Relaxed surfaces of MgTiSb2O8 (Immm)

Miller indices refer to the conventional cell with roughly a = 6.7 Å, b = 6.5 Å, c = 6.2 Å. A slab's termination, or an adsorbate's site, needn't be the most stable one. Unless it was free, the lattice is the bulk crystal's, which may come from another functional.

A (100) slab (4 Mg, 32 O, 8 Sb and 4 Ti atoms), relaxed in r2SCAN:
48
Lattice="6.1304 0 0 0 6.4787 0 0 0 27.3667" pbc="T T F"
O 0 0 7.228
O 3.065 0 7.332
Sb 1.491 0 8.492
Sb 4.639 0 8.492
O 1.438 1.998 8.564
O 4.693 1.998 8.564
O 1.438 4.481 8.564
O 4.693 4.481 8.564
Mg 3.065 3.239 8.753
Ti 0 3.239 8.861
O 0 0 9.859
O 3.065 0 9.9
O 0 3.239 10.764
O 3.065 3.239 10.758
Mg 0 0 11.911
Ti 3.065 0 11.85
O 1.618 1.284 11.993
O 4.512 1.284 11.993
O 1.618 5.195 11.993
O 4.512 5.195 11.993
Sb 1.576 3.239 12.086
Sb 4.554 3.239 12.086
O 0 3.239 13.315
O 3.065 3.239 13.381
O 0 0 13.985
O 3.065 0 14.051
Sb 1.489 0 15.28
Sb 4.641 0 15.28
O 1.447 1.956 15.374
O 4.683 1.956 15.374
O 1.447 4.523 15.374
O 4.683 4.523 15.374
Ti 0 3.239 15.516
Mg 3.065 3.239 15.455
O 0 0 16.609
O 3.065 0 16.603
O 0 3.239 17.467
O 3.065 3.239 17.508
Ti 3.065 0 18.506
Mg 0 0 18.613
O 1.627 1.242 18.803
O 4.503 1.242 18.803
O 1.627 5.237 18.803
O 4.503 5.237 18.803
Sb 1.574 3.239 18.875
Sb 4.557 3.239 18.875
O 0 3.239 20.035
O 3.065 3.239 20.139
